Relaxed surfaces of ZrMo2 (Fd-3m)

Miller indices refer to the conventional cell with roughly a = 7.6 Å. A slab's termination, or an adsorbate's site, needn't be the most stable one. Unless it was free, the lattice is the bulk crystal's, which may come from another functional.

A (111) slab (32 Mo and 16 Zr atoms), relaxed in r2SCAN:
48
Lattice="5.3718 0 0 0 9.3042 0 0 0 32.5441" pbc="T T F"
Mo 4.029 2.325 7.824
Zr 1.343 3.888 8.251
Zr 4.029 8.524 8.255
Mo 0.022 1.53 9.723
Mo 2.663 1.53 9.723
Mo 4.029 3.952 9.716
Mo 0.034 6.249 9.689
Mo 2.652 6.249 9.689
Mo 1.343 8.45 9.684
Zr 4.029 8.522 11.337
Zr 1.343 3.873 11.351
Mo 1.343 0.772 11.895
Mo 4.029 5.429 11.909
Zr 4.029 2.326 12.432
Zr 1.343 6.974 12.43
Mo 0 0.002 14.081
Mo 2.686 0.002 14.081
Mo 1.343 2.323 14.08
Mo 0.002 4.648 14.078
Mo 2.684 4.648 14.078
Mo 4.029 6.983 14.079
Zr 4.029 2.329 15.727
Zr 1.343 6.974 15.724
Mo 1.343 3.881 16.271
Mo 4.029 8.524 16.274
Zr 1.343 0.773 16.817
Zr 4.029 5.431 16.82
Mo 4.029 0.778 18.464
Mo 0 3.1 18.463
Mo 2.686 3.1 18.463
Mo 1.343 5.423 18.465
Mo 2.688 7.758 18.466
Mo 5.37 7.758 18.466
Zr 1.343 0.775 20.112
Zr 4.029 5.432 20.114
Mo 4.029 2.329 20.649
Mo 1.343 6.977 20.635
Zr 1.343 3.883 21.208
Zr 4.029 8.532 21.193
Mo 2.708 1.571 22.821
Mo 5.349 1.571 22.821
Mo 1.343 8.454 22.828
Mo 4.029 3.956 22.86
Mo 2.72 6.157 22.855
Mo 5.337 6.157 22.855
Zr 1.343 3.881 24.289
Zr 4.029 8.518 24.293
Mo 1.343 0.777 24.72

A (111) slab (16 Mo and 8 Zr atoms), relaxed in r2SCAN with the first 12 atoms held:
24
Lattice="5.3718 0 0 -2.6859 4.6521 0 0 0 30.8993" pbc="T T F"
Zr -1.343 3.877 11.886
Mo 4.029 0.775 12.434
Zr 1.343 2.326 12.983
Mo 0 0 14.627
Mo 2.686 0 14.627
Mo -1.343 2.326 14.627
Zr 1.343 2.326 16.272
Mo -1.343 3.877 16.82
Zr 4.029 0.775 17.369
Mo 1.343 0.775 19.013
Mo 0 3.101 19.013
Mo 2.686 3.101 19.013
Zr 4.029 0.775 7.681
Mo 1.343 2.326 8.219
Zr -1.343 3.877 8.693
Mo -0.008 1.546 10.273
Mo 2.694 1.546 10.273
Mo 1.343 3.886 10.273
Zr 4.029 0.775 20.659
Mo 1.343 2.326 21.193
Zr -1.343 3.877 21.81
Mo -0.058 1.517 23.292
Mo 2.743 1.517 23.292
Mo 1.343 3.943 23.292

A (311) slab (40 Mo and 20 Zr atoms), relaxed in r2SCAN:
60
Lattice="9.3042 0 0 3.1014 10.2861 0 0 0 26.4526" pbc="T T F"
Mo 5.381 5.392 7.758
Zr 8.61 1.648 8.471
Zr 10.121 6.739 8.46
Mo 2.281 1.988 8.723
Mo 3.125 4.658 8.747
Mo 7.633 4.723 8.687
Mo 3.951 7.197 8.715
Mo 4.671 9.996 8.693
Mo 9.366 9.8 8.844
Zr 5.443 2.653 9.037
Zr 6.952 7.648 9.035
Mo 10.041 3.994 9.72
Mo 11.716 9.093 9.742
Zr 3.884 0.23 10.644
Zr 5.421 5.378 10.731
Mo 6.996 0.717 10.907
Mo 3.094 3.252 10.934
Mo 7.752 3.282 10.946
Mo 9.321 8.394 10.907
Mo 8.527 5.84 10.95
Mo 4.669 8.426 10.953
Zr 0.777 1.17 11.229
Zr 2.33 6.311 11.217
Mo 5.441 2.57 12.102
Mo 6.988 7.707 12.088
Zr 10.07 3.974 12.914
Zr 11.623 9.123 12.935
Mo 3.101 1.861 13.196
Mo 7.746 1.857 13.233
Mo 3.877 4.442 13.226
Mo 9.311 7.026 13.219
Mo 5.427 9.585 13.226
Mo 4.652 7.022 13.256
Zr 6.987 4.91 13.539
Zr 8.536 10.047 13.517
Mo 0.765 1.177 14.365
Mo 2.312 6.314 14.35
Zr 5.423 2.572 15.235
Zr 6.977 7.714 15.223
Mo 3.084 0.457 15.5
Mo 7.737 0.49 15.546
Mo 8.53 3.044 15.502
Mo 4.659 5.631 15.518
Mo 9.306 5.601 15.507
Mo 10.061 8.166 15.546
Zr 2.332 3.506 15.722
Zr 3.869 8.653 15.809
Mo 7.017 4.889 16.733
Mo 8.443 10.077 16.71
Zr 0.801 1.235 17.417
Zr 2.311 6.231 17.416
Mo 10.793 9.37 17.609
Mo 3.802 1.686 17.738
Mo 4.628 4.226 17.705
Mo 5.472 6.896 17.73
Mo 9.424 4.161 17.766
Mo 6.184 9.174 17.76
Zr 6.936 2.144 17.993
Zr 8.448 7.236 17.982
Mo 2.373 3.491 18.694

A (100) slab (32 Mo and 16 Zr atoms), relaxed in r2SCAN:
48
Lattice="5.3718 0 0 0 10.7435 0 0 0 30.1936" pbc="T T F"
Mo 1.104 4.029 7.716
Mo 4.268 4.029 7.716
Zr 0 1.393 8.558
Zr 0 6.665 8.558
Mo 2.686 2.618 9.423
Mo 2.686 5.439 9.423
Mo 2.686 8.177 9.385
Mo 2.686 10.624 9.385
Zr 0 4.029 10.447
Zr 0 9.401 10.366
Mo 1.338 1.327 11.288
Mo 4.034 1.327 11.288
Mo 1.338 6.731 11.288
Mo 4.034 6.731 11.288
Zr 2.686 9.401 12.228
Zr 2.686 4.029 12.271
Mo 0 2.673 13.214
Mo 0 5.385 13.214
Mo 0 8.061 13.19
Mo 0 10.74 13.19
Zr 2.686 1.339 14.146
Zr 2.686 6.719 14.146
Mo 1.346 4.029 15.099
Mo 4.026 4.029 15.099
Mo 1.34 9.401 15.095
Mo 4.031 9.401 15.095
Zr 0 1.347 16.047
Zr 0 6.71 16.047
Mo 2.686 0.013 16.979
Mo 2.686 2.689 17.003
Mo 2.686 5.368 17.003
Mo 2.686 8.045 16.979
Zr 0 9.401 17.923
Zr 0 4.029 17.966
Mo 1.348 1.359 18.906
Mo 4.023 1.359 18.906
Mo 1.348 6.699 18.906
Mo 4.023 6.699 18.906
Zr 2.686 9.401 19.747
Zr 2.686 4.029 19.828
Mo 0 0.068 20.77
Mo 0 2.805 20.809
Mo 0 5.252 20.809
Mo 0 7.99 20.77
Zr 2.686 1.293 21.636
Zr 2.686 6.764 21.636
Mo 1.582 9.401 22.477
Mo 3.79 9.401 22.477

A (110) slab (20 Mo and 10 Zr atoms), relaxed in r2SCAN with the first 12 atoms held:
30
Lattice="5.3718 0 0 0 7.5968 0 0 0 27.0865" pbc="T T F"
Mo 4.029 1.899 11.529
Mo 1.343 5.698 11.529
Zr 1.343 0.95 12.872
Mo 0 3.798 12.872
Mo 2.686 3.798 12.872
Zr 4.029 6.647 12.872
Mo 4.029 1.899 14.215
Mo 1.343 5.698 14.215
Mo 0 0 15.558
Mo 2.686 0 15.558
Zr 1.343 2.849 15.558
Zr 4.029 4.748 15.558
Zr 1.343 0.997 7.625
Mo 0 3.798 7.645
Mo 2.686 3.798 7.645
Zr 4.029 6.6 7.625
Mo 4.029 1.926 8.804
Mo 1.343 5.67 8.804
Mo 0 0 10.153
Mo 2.686 0 10.153
Zr 1.343 2.859 10.182
Zr 4.029 4.738 10.182
Mo 4.029 1.887 16.904
Mo 1.343 5.709 16.904
Zr 1.343 0.95 18.196
Zr 4.029 6.647 18.196
Mo 0 3.798 18.278
Mo 2.686 3.798 18.278
Mo 4.029 1.872 19.338
Mo 1.343 5.725 19.338

A (331) slab (48 Mo and 24 Zr atoms), relaxed in r2SCAN:
72
Lattice="5.3718 0 0 0 23.415 0 0 0 25.457" pbc="T T F"
Mo 4.029 2.883 7.786
Zr 4.029 7.536 7.902
Zr 1.343 19.209 7.921
Mo 0.024 4.981 8.422
Mo 2.662 4.981 8.422
Mo 2.69 16.661 8.495
Mo 5.367 16.661 8.495
Mo 4.029 10.712 8.6
Mo 1.343 22.439 8.603
Zr 1.343 2.209 9.08
Zr 4.029 13.863 9.096
Mo 1.343 6.976 9.227
Mo 4.029 18.715 9.246
Zr 4.029 0.317 9.496
Zr 1.343 11.98 9.547
Mo 1.343 15.121 10.046
Mo 0.02 9.179 10.093
Mo 2.666 9.179 10.093
Mo 2.71 20.882 10.082
Mo 5.348 20.882 10.082
Mo 4.029 3.384 10.152
Zr 4.029 6.467 10.807
Zr 1.343 18.154 10.803
Mo 4.029 11.409 10.982
Mo 1.343 23.104 10.954
Zr 1.343 4.634 11.219
Zr 4.029 16.337 11.192
Mo 0.011 13.58 11.831
Mo 2.675 13.58 11.831
Mo 2.687 1.851 11.876
Mo 5.37 1.851 11.876
Mo 1.343 7.71 11.885
Mo 4.029 19.432 11.892
Zr 1.343 10.775 12.512
Zr 4.029 22.473 12.506
Mo 4.029 4.006 12.727
Mo 1.343 15.712 12.73
Zr 4.029 8.943 12.945
Zr 1.343 20.659 12.951
Mo 1.343 0.286 13.565
Mo 2.697 6.138 13.626
Mo 5.361 6.138 13.626
Mo 4.029 12.008 13.572
Mo 0.001 17.866 13.581
Mo 2.685 17.866 13.581
Zr 4.029 15.084 14.238
Zr 1.343 3.381 14.265
Mo 1.343 8.309 14.475
Mo 4.029 20.029 14.503
Zr 1.343 13.251 14.65
Zr 4.029 1.564 14.654
Mo 1.343 16.334 15.305
Mo 4.029 4.597 15.411
Mo 2.706 10.539 15.364
Mo 5.351 10.539 15.364
Mo 0.024 22.251 15.375
Mo 2.662 22.251 15.375
Zr 4.029 7.737 15.91
Zr 1.343 19.401 15.96
Mo 1.343 1.003 16.211
Mo 4.029 12.742 16.23
Zr 1.343 5.855 16.361
Zr 4.029 17.509 16.377
Mo 1.343 9.006 16.857
Mo 4.029 20.694 16.854
Mo 0.005 3.057 16.961
Mo 2.681 3.057 16.961
Mo 2.71 14.737 17.035
Mo 5.348 14.737 17.035
Zr 4.029 0.509 17.536
Zr 1.343 12.182 17.555
Mo 1.343 16.835 17.671

A (210) slab (24 Mo and 12 Zr atoms), relaxed in r2SCAN with the first 15 atoms held:
36
Lattice="7.5968 0 0 -3.7984 8.4935 0 0 0 24.7675" pbc="T T F"
Mo 3.798 0 10.473
Mo -1.899 4.247 10.473
Zr -2.849 7.219 10.897
Mo 1.899 1.699 11.322
Mo 0 5.945 11.322
Zr 2.849 4.671 11.747
Mo 0 3.397 12.171
Mo 1.899 7.644 12.171
Zr 4.748 2.123 12.596
Mo 0 0.849 13.021
Mo -1.899 5.096 13.021
Zr -0.95 8.069 13.445
Mo 1.899 2.548 13.87
Mo 3.798 6.795 13.87
Zr 0.95 5.521 14.295
Zr 4.67 0.435 7.753
Mo 3.954 7.606 8.071
Mo 5.559 3.387 8.184
Zr -0.977 6.4 8.498
Mo 1.845 0.771 8.774
Mo 3.731 5.199 8.782
Zr 0.916 3.828 9.238
Mo 3.718 2.548 9.582
Mo 1.914 6.788 9.575
Zr 6.652 1.26 10.038
Mo 1.891 8.487 14.689
Mo 3.839 4.287 14.757
Zr -0.978 2.977 15.167
Mo 3.717 1.726 15.568
Mo -1.869 5.986 15.568
Zr 0.922 0.43 15.932
Mo 1.806 3.489 16.365
Mo -0.059 7.525 16.386
Zr 2.799 6.366 16.718
Mo 5.54 0.701 17.005
Mo 0.234 5.057 17.084

A (211) slab (56 Mo and 28 Zr atoms), relaxed in r2SCAN:
84
Lattice="5.3718 0 0 0 26.3162 0 0 0 25.8549" pbc="T T F"
Mo 0.055 2.167 7.769
Mo 2.631 2.167 7.769
Mo 4.029 26.152 8.281
Zr 4.029 4.87 8.416
Zr 4.029 8.254 8.407
Zr 4.029 21.377 8.407
Mo 1.343 6.546 8.501
Mo 4.029 13.162 8.495
Zr 4.029 18.084 8.48
Mo 1.343 19.703 8.512
Mo 2.729 11.012 9.093
Mo 5.329 11.012 9.093
Mo 2.74 24.135 9.059
Mo 5.317 24.135 9.059
Zr 1.343 0.473 9.74
Mo 4.029 2.167 9.814
Zr 1.343 3.833 9.843
Mo 1.343 8.881 9.805
Zr 1.343 13.644 9.844
Mo 4.029 15.236 9.801
Mo 1.343 22.003 9.799
Zr 1.343 17.005 9.896
Mo 2.69 6.601 10.595
Mo 5.368 6.601 10.595
Mo 2.695 19.734 10.629
Mo 5.362 19.734 10.629
Zr 4.029 25.747 11.342
Mo 4.029 4.384 11.411
Zr 4.029 9.349 11.38
Mo 1.343 10.984 11.421
Zr 4.029 12.607 11.4
Mo 4.029 17.502 11.375
Zr 4.029 22.477 11.38
Mo 1.343 24.104 11.395
Mo 0 2.171 12.127
Mo 2.686 2.171 12.127
Mo 0.003 15.336 12.155
Mo 2.683 15.336 12.155
Zr 1.343 4.932 12.935
Mo 4.029 6.579 12.927
Zr 1.343 8.226 12.92
Mo 1.343 13.165 12.946
Zr 1.343 18.09 12.93
Mo 4.029 19.737 12.927
Zr 1.343 21.385 12.925
Mo 1.343 26.309 12.909
Mo 0 10.987 13.728
Mo 2.686 10.987 13.728
Mo 0.003 24.138 13.7
Mo 2.683 24.138 13.7
Mo 1.343 2.174 14.434
Mo 4.029 8.774 14.444
Zr 4.029 0.551 14.455
Zr 4.029 3.809 14.475
Zr 4.029 13.728 14.513
Mo 1.343 15.37 14.46
Zr 4.029 16.998 14.475
Mo 4.029 21.972 14.48
Mo 2.695 19.74 15.226
Mo 5.362 19.74 15.226
Mo 2.69 6.557 15.26
Mo 5.368 6.557 15.26
Zr 1.343 9.325 16.012
Mo 4.029 10.991 16.041
Zr 1.343 22.469 15.959
Zr 1.343 25.83 16.011
Mo 1.343 4.277 16.05
Zr 1.343 12.685 16.115
Mo 1.343 17.471 16.056
Mo 4.029 24.238 16.054
Mo 2.729 2.146 16.762
Mo 5.329 2.146 16.762
Mo 2.74 15.34 16.796
Mo 5.317 15.34 16.796
Mo 1.343 19.771 17.342
Zr 4.029 4.905 17.448
Mo 1.343 6.613 17.354
Zr 4.029 8.288 17.439
Zr 4.029 18.097 17.447
Zr 4.029 21.39 17.375
Mo 4.029 26.312 17.36
Mo 4.029 13.323 17.574
Mo 0.055 10.992 18.086
Mo 2.631 10.992 18.086
